Relaxed structures: F-43m CdTe(111)B on R-3c Al2O3(0001)

4 cells of CdTe(111)B on 4 of Al2O3(0001), with [1-10] along [1-210]; the film is strained by +2.9% and +2.9% in the plane and −2.2% along its normal. The learned potential PET-MAD placed the film on the substrate, for up to three pairs of terminations. DFT then relaxed up to 6 Å on each side of the interface, with the rest of the substrate held and the rest of the film rigid, and the same atoms of each slab alone.

The interface (64 Al, 24 Cd, 96 O and 24 Te atoms), relaxed in r2SCAN+rVV10:
208
Lattice="9.4981 0 0 -4.7491 8.2256 0 0 0 50.4" pbc="T T F"
Al 0.001 2.742 6.738
Al 4.75 2.742 6.738
Al -2.374 6.855 6.738
Al 2.375 6.855 6.738
O 3.249 0.062 6.93
O 7.998 0.062 6.93
O 0.804 1.268 6.93
O 5.553 1.268 6.93
O 3.071 2.781 6.93
O 7.82 2.781 6.93
O 0.875 4.175 6.93
O 5.624 4.175 6.93
O -1.571 5.381 6.93
O 3.178 5.381 6.93
O 0.697 6.894 6.93
O 5.446 6.894 6.93
Al 2.375 1.37 7.813
Al 7.124 1.37 7.813
Al 0 5.483 7.813
Al 4.749 5.483 7.813
Al 0 0 8.076
Al 4.749 0 8.076
Al -2.374 4.112 8.076
Al 2.375 4.112 8.076
O 1.637 0.089 9.077
O 6.386 0.089 9.077
O 3.853 1.371 9.078
O 8.602 1.371 9.078
O 1.634 2.649 9.076
O 6.383 2.649 9.076
O -0.737 4.202 9.077
O 4.012 4.202 9.077
O 1.478 5.484 9.078
O 6.227 5.484 9.078
O -0.74 6.762 9.076
O 4.009 6.762 9.076
Al 0 2.741 9.952
Al 4.749 2.741 9.952
Al -2.375 6.854 9.952
Al 2.375 6.854 9.952
Al 2.374 1.371 10.409
Al 7.123 1.371 10.409
Al 0 5.484 10.409
Al 4.749 5.484 10.409
O 0.727 1.482 11.254
O 5.476 1.482 11.254
O -1.454 2.742 11.254
O 3.295 2.742 11.254
O 0.727 4.001 11.254
O 5.476 4.001 11.254
O -1.647 5.595 11.254
O 3.102 5.595 11.254
O -3.829 6.855 11.254
O 0.92 6.855 11.254
O -1.647 8.114 11.254
O 3.102 8.114 11.254
Al 0 0 12.092
Al 4.749 0 12.092
Al -2.375 4.113 12.092
Al 2.375 4.113 12.092
Al 0 2.742 12.575
Al 4.749 2.742 12.575
Al -2.375 6.855 12.575
Al 2.374 6.855 12.575
O 1.454 0 13.413
O 6.203 0 13.413
O -0.727 1.26 13.413
O 4.022 1.26 13.413
O 1.647 2.853 13.413
O 6.396 2.853 13.413
O -0.92 4.113 13.413
O 3.829 4.113 13.413
O -3.102 5.372 13.413
O 1.647 5.372 13.413
O -0.727 6.966 13.413
O 4.022 6.966 13.413
Al 2.374 1.371 14.251
Al 7.124 1.371 14.251
Al 0 5.484 14.251
Al 4.749 5.484 14.251
Al 0 0 14.734
Al 4.749 0 14.734
Al -2.375 4.113 14.734
Al 2.375 4.113 14.734
O 3.102 0.111 15.572
O 7.851 0.111 15.572
O 0.92 1.371 15.572
O 5.669 1.371 15.572
O 3.102 2.631 15.572
O 7.851 2.631 15.572
O 0.727 4.224 15.572
O 5.476 4.224 15.572
O -1.454 5.484 15.572
O 3.295 5.484 15.572
O 0.727 6.743 15.572
O 5.476 6.743 15.572
Al 0 2.742 16.41
Al 4.749 2.742 16.41
Al -2.375 6.855 16.41
Al 2.374 6.855 16.41
Al 2.374 1.371 16.892
Al 7.124 1.371 16.892
Al 0 5.484 16.892
Al 4.749 5.484 16.892
O -0.727 1.482 17.73
O 4.022 1.482 17.73
O 1.454 2.742 17.73
O 6.203 2.742 17.73
O -0.727 4.001 17.73
O 4.022 4.001 17.73
O -3.102 5.595 17.73
O 1.647 5.595 17.73
O -0.92 6.855 17.73
O 3.829 6.855 17.73
O -3.102 8.114 17.73
O 1.647 8.114 17.73
Al 0 0.006 18.568
Al 4.749 0 18.57
Al -2.369 4.11 18.568
Al 2.37 4.11 18.568
Al 4.749 2.733 19.045
Al -2.367 6.859 19.045
Al 2.367 6.859 19.044
Al 0 2.742 19.056
O 3.273 0.007 19.898
O 0.742 1.264 19.895
O 5.493 1.275 19.898
O 3.118 2.844 19.921
O 7.848 2.838 19.895
O 0.908 4.123 19.895
O 5.653 4.126 19.898
O -1.647 5.39 19.922
O 3.12 5.38 19.898
O 0.733 6.944 19.899
O 5.474 6.946 19.898
O 3.278 8.217 19.921
Al 4.749 5.484 20.766
Al 2.362 1.369 20.913
Al 7.128 1.383 20.913
Al 0.007 5.474 20.913
Al 4.749 0 21.143
Al -0.003 0.017 21.168
Al -2.358 4.107 21.169
Al 2.361 4.101 21.168
O 1.559 0.075 22.05
O 6.409 2.725 22.05
O 6.304 0.132 22.051
O 3.857 1.281 22.051
O 8.632 1.321 22.051
O 1.663 2.702 22.05
O -0.798 4.202 22.05
O 3.985 4.192 22.081
O 1.529 5.425 22.05
O 6.25 5.468 22.084
O -0.663 6.812 22.05
O 4.012 6.791 22.08
Al 4.754 2.66 22.444
Al -2.306 6.9 22.445
Al 2.301 6.891 22.442
Al 0 2.742 22.48
Cd 4.748 5.486 23.769
Te 0.002 2.744 25.218
Te 4.768 2.803 25.249
Te -2.426 6.838 25.249
Te 2.428 6.812 25.248
Cd 0.01 8.224 25.988
Cd -0.005 0.091 26.12
Cd 2.312 4.048 26.12
Cd -2.283 4.085 26.122
Te 4.742 0.005 28.842
Te 9.491 0.003 28.941
Te 2.37 4.118 28.941
Te 7.117 4.119 28.942
Cd 2.369 1.375 29.749
Cd 7.118 1.375 29.749
Cd -0.005 5.488 29.749
Cd 4.744 5.488 29.749
Te 2.371 1.376 32.585
Te 7.12 1.376 32.585
Te -0.004 5.489 32.585
Te 4.745 5.489 32.585
Cd -0.005 2.746 33.434
Cd 4.744 2.746 33.434
Cd -2.38 6.859 33.434
Cd 2.369 6.859 33.434
Te -0.004 2.747 36.27
Te 4.745 2.747 36.27
Te -2.379 6.859 36.27
Te 2.371 6.859 36.27
Cd 4.744 0.004 37.12
Cd 9.493 0.004 37.12
Cd 2.369 4.117 37.12
Cd 7.118 4.117 37.12
Te 4.745 0.005 39.956
Te 9.494 0.005 39.956
Te 2.371 4.118 39.956
Te 7.12 4.118 39.956
Cd 2.384 1.383 40.827
Cd 7.11 1.383 40.827
Cd -0.003 5.489 40.771
Cd 4.746 5.474 40.833
Te -0.01 5.492 43.632
Te 2.552 1.488 43.661
Te 6.922 1.489 43.661
Cd -0.013 2.539 43.666
Te 4.739 5.276 43.668
Cd -2.562 6.966 43.665
Cd 2.542 6.967 43.664

The strained slab of F-43m CdTe(111)B alone (24 Cd and 24 Te atoms), relaxed in r2SCAN+rVV10:
48
Lattice="9.4981 0 0 -4.7491 8.2256 0 0 0 33.6" pbc="T T F"
Cd 4.762 5.466 7.094
Te -0.001 2.735 7.809
Te 2.474 6.788 8.041
Te 4.75 2.834 8.054
Te -2.463 6.798 8.051
Cd 0.018 8.206 8.733
Cd 0.008 0.201 9.006
Cd -2.191 4.002 9.008
Cd 2.199 3.992 9.006
Te -0.005 8.218 11.6
Te 2.366 4.103 11.81
Te 7.122 4.103 11.812
Te 4.744 8.221 11.81
Cd 2.371 1.362 12.588
Cd 7.12 1.362 12.588
Cd -0.004 5.475 12.588
Cd 4.745 5.475 12.588
Te 2.372 1.362 15.424
Te 7.121 1.362 15.424
Te -0.002 5.475 15.424
Te 4.747 5.475 15.424
Cd -0.004 2.733 16.273
Cd 4.745 2.733 16.273
Cd -2.378 6.846 16.273
Cd 2.371 6.846 16.273
Te -0.002 2.733 19.109
Te 4.747 2.733 19.109
Te -2.377 6.846 19.109
Te 2.372 6.846 19.109
Cd 2.371 4.104 19.958
Cd 7.12 4.104 19.958
Cd -0.004 8.216 19.958
Cd 4.745 8.216 19.958
Te 2.372 4.104 22.794
Te 7.121 4.104 22.794
Te -0.002 8.217 22.794
Te 4.747 8.217 22.794
Cd -0.001 5.475 23.61
Cd 2.386 1.37 23.666
Cd 7.111 1.369 23.666
Cd 4.748 5.46 23.672
Te 2.554 1.475 26.499
Te 6.924 1.475 26.5
Cd -0.012 2.526 26.505
Te 4.74 5.262 26.506
Te -0.008 5.479 26.47
Cd -2.56 6.952 26.503
Cd 2.543 6.953 26.503

The interface (64 Al, 24 Cd, 96 O and 24 Te atoms), relaxed in r2SCAN+rVV10:
208
Lattice="9.4981 0 0 -4.7491 8.2256 0 0 0 53.76" pbc="T T F"
Al 0.001 2.742 6.873
Al 4.75 2.742 6.873
Al -2.374 6.855 6.873
Al 2.375 6.855 6.873
O 3.249 0.062 7.066
O 7.998 0.062 7.066
O 0.804 1.268 7.066
O 5.553 1.268 7.066
O 3.071 2.781 7.066
O 7.82 2.781 7.066
O 0.875 4.175 7.066
O 5.624 4.175 7.066
O -1.571 5.381 7.066
O 3.178 5.381 7.066
O 0.697 6.894 7.066
O 5.446 6.894 7.066
Al 2.375 1.37 7.949
Al 7.124 1.37 7.949
Al 0 5.483 7.949
Al 4.749 5.483 7.949
Al 0 0 8.212
Al 4.749 0 8.212
Al -2.374 4.112 8.212
Al 2.375 4.112 8.212
O 1.637 0.089 9.213
O 6.386 0.089 9.213
O 3.853 1.371 9.214
O 8.602 1.371 9.214
O 1.634 2.649 9.212
O 6.383 2.649 9.212
O -0.737 4.202 9.213
O 4.012 4.202 9.213
O 1.478 5.484 9.214
O 6.227 5.484 9.214
O -0.74 6.762 9.212
O 4.009 6.762 9.212
Al 0 2.741 10.088
Al 4.749 2.741 10.088
Al -2.375 6.854 10.088
Al 2.375 6.854 10.088
Al 2.374 1.371 10.544
Al 7.123 1.371 10.544
Al 0 5.484 10.544
Al 4.749 5.484 10.544
O 0.727 1.482 11.39
O 5.476 1.482 11.39
O -1.454 2.742 11.39
O 3.295 2.742 11.39
O 0.727 4.001 11.39
O 5.476 4.001 11.39
O -1.647 5.595 11.39
O 3.102 5.595 11.39
O -3.829 6.855 11.39
O 0.92 6.855 11.39
O -1.647 8.114 11.39
O 3.102 8.114 11.39
Al 0 0 12.228
Al 4.749 0 12.228
Al -2.375 4.113 12.228
Al 2.375 4.113 12.228
Al 0 2.742 12.711
Al 4.749 2.742 12.711
Al -2.375 6.855 12.711
Al 2.374 6.855 12.711
O 1.454 0 13.549
O 6.203 0 13.549
O -0.727 1.26 13.549
O 4.022 1.26 13.549
O 1.647 2.853 13.549
O 6.396 2.853 13.549
O -0.92 4.113 13.549
O 3.829 4.113 13.549
O -3.102 5.372 13.549
O 1.647 5.372 13.549
O -0.727 6.966 13.549
O 4.022 6.966 13.549
Al 2.374 1.371 14.387
Al 7.124 1.371 14.387
Al 0 5.484 14.387
Al 4.749 5.484 14.387
Al 0 0 14.87
Al 4.749 0 14.87
Al -2.375 4.113 14.87
Al 2.375 4.113 14.87
O 3.102 0.111 15.707
O 7.851 0.111 15.707
O 0.92 1.371 15.707
O 5.669 1.371 15.707
O 3.102 2.631 15.707
O 7.851 2.631 15.707
O 0.727 4.224 15.707
O 5.476 4.224 15.707
O -1.454 5.484 15.707
O 3.295 5.484 15.707
O 0.727 6.743 15.707
O 5.476 6.743 15.707
Al 0 2.742 16.546
Al 4.749 2.742 16.546
Al -2.375 6.855 16.546
Al 2.374 6.855 16.546
Al 2.374 1.371 17.028
Al 7.124 1.371 17.028
Al 0 5.484 17.028
Al 4.749 5.484 17.028
O -0.727 1.482 17.866
O 4.022 1.482 17.866
O 1.454 2.742 17.866
O 6.203 2.742 17.866
O -0.727 4.001 17.866
O 4.022 4.001 17.866
O -3.102 5.595 17.866
O 1.647 5.595 17.866
O -0.92 6.855 17.866
O 3.829 6.855 17.866
O -3.102 8.114 17.866
O 1.647 8.114 17.866
Al 4.741 0.017 18.718
Al -2.375 4.113 18.712
Al 2.364 4.098 18.718
Al -4.731 8.224 18.718
Al 2.374 6.855 19.114
Al -0.007 2.741 19.181
Al 4.752 2.748 19.181
Al -2.37 6.849 19.181
O 3.29 0.001 20.033
O 0.73 1.263 20.033
O 5.484 1.277 20.037
O 3.103 2.848 20.033
O 7.851 2.831 20.04
O 0.9 4.111 20.037
O 5.65 4.124 20.04
O -1.628 5.384 20.04
O -4.011 6.95 20.037
O 3.096 5.444 20.091
O 0.792 6.935 20.091
O 3.235 8.185 20.091
Al 2.374 1.371 21.038
Al 7.111 1.391 21.069
Al -0.011 5.463 21.069
Al 4.772 5.485 21.069
Al 0.017 0.001 21.327
Al 4.739 0.015 21.328
Al -2.375 4.113 21.305
Al 2.366 4.097 21.327
Al 2.374 6.855 21.899
O 1.585 0.101 22.188
O 6.315 0.108 22.196
O 3.869 1.322 22.189
O 8.63 1.316 22.178
O 1.67 2.69 22.188
O 6.423 2.714 22.202
O -0.813 4.206 22.202
O 3.948 4.207 22.178
O 1.497 5.415 22.196
O 6.262 5.418 22.202
O -0.706 6.816 22.178
O 4.06 6.815 22.196
Al -0.003 2.74 22.491
Al 4.749 2.745 22.491
Al -2.372 6.853 22.491
Te 0.101 2.674 25.284
Te 4.636 2.693 25.282
Te -2.368 6.979 25.282
Cd 7.113 1.918 26.166
Cd -0.473 5.206 26.171
Cd 5.219 5.223 26.168
Cd 2.372 1.373 26.353
Te 7.12 1.35 28.966
Te 0.014 5.489 28.971
Te 4.729 5.494 28.968
Te 2.373 1.368 29.147
Cd 2.37 4.126 29.849
Cd 7.115 4.112 29.849
Cd 0.009 8.216 29.85
Cd 4.73 8.22 29.85
Te -2.368 4.105 32.684
Te 2.381 4.105 32.684
Te -4.742 8.218 32.684
Te 0.007 8.218 32.684
Cd 0.006 2.733 33.533
Cd 4.755 2.733 33.533
Cd -2.368 6.846 33.533
Cd 2.381 6.846 33.533
Te 0.007 2.734 36.369
Te 4.756 2.734 36.369
Te -2.368 6.847 36.369
Te 2.381 6.847 36.369
Cd 2.381 1.362 37.218
Cd 7.13 1.362 37.218
Cd 0.006 5.475 37.218
Cd 4.755 5.475 37.218
Te 2.381 1.363 40.054
Te 7.13 1.363 40.054
Te 0.007 5.476 40.054
Te 4.756 5.476 40.054
Cd -2.368 4.104 40.903
Cd 2.381 4.104 40.903
Cd -4.743 8.217 40.903
Cd 0.006 8.217 40.903
Te 2.666 3.941 43.599
Cd 5.032 2.575 43.807
Te -2.19 4.138 43.759
Te 0.051 8.046 43.763
Te 9.268 0.117 44.005
Cd -2.57 6.95 44.041
Cd 0.305 3.016 44.966
Cd 2.253 6.437 44.969
Te 0.774 5.013 46.881

The strained slab of F-43m CdTe(111)B alone (24 Cd and 24 Te atoms), relaxed in r2SCAN+rVV10:
48
Lattice="9.4981 0 0 -4.7491 8.2256 0 0 0 35.84" pbc="T T F"
Te 0.055 2.708 7.033
Te 4.689 2.712 7.032
Te -2.383 6.92 7.033
Cd 2.37 1.373 8.143
Cd 7.119 2.036 8.187
Cd -0.584 5.15 8.185
Cd 5.317 5.153 8.19
Te 7.119 1.347 10.928
Te 0.006 5.484 10.93
Te 4.728 5.484 10.933
Te 2.369 1.364 10.971
Cd 0.011 0.005 11.779
Cd 4.723 0.005 11.778
Cd 2.364 4.085 11.778
Cd 7.114 4.105 11.798
Te 2.378 4.093 14.616
Te 7.127 4.093 14.616
Te 0.003 8.206 14.616
Te 4.752 8.206 14.616
Cd 0.003 2.721 15.466
Cd 4.752 2.721 15.466
Cd -2.372 6.834 15.466
Cd 2.377 6.834 15.466
Te 0.003 2.722 18.302
Te 4.752 2.722 18.302
Te -2.372 6.835 18.302
Te 2.378 6.835 18.302
Cd 2.377 1.35 19.151
Cd 7.126 1.35 19.151
Cd 0.003 5.463 19.151
Cd 4.752 5.463 19.151
Te 2.378 1.351 21.987
Te 7.127 1.351 21.987
Te 0.003 5.464 21.987
Te 4.752 5.464 21.987
Cd 2.377 4.092 22.836
Cd 7.126 4.092 22.836
Cd 0.003 8.204 22.836
Cd 4.752 8.204 22.836
Te 2.663 3.929 25.532
Cd 5.029 2.563 25.74
Te -2.194 4.126 25.692
Te 0.048 8.033 25.696
Te 9.264 0.105 25.937
Cd -2.573 6.938 25.974
Cd 0.302 3.004 26.899
Cd 2.249 6.425 26.902
Te 0.77 5.001 28.814
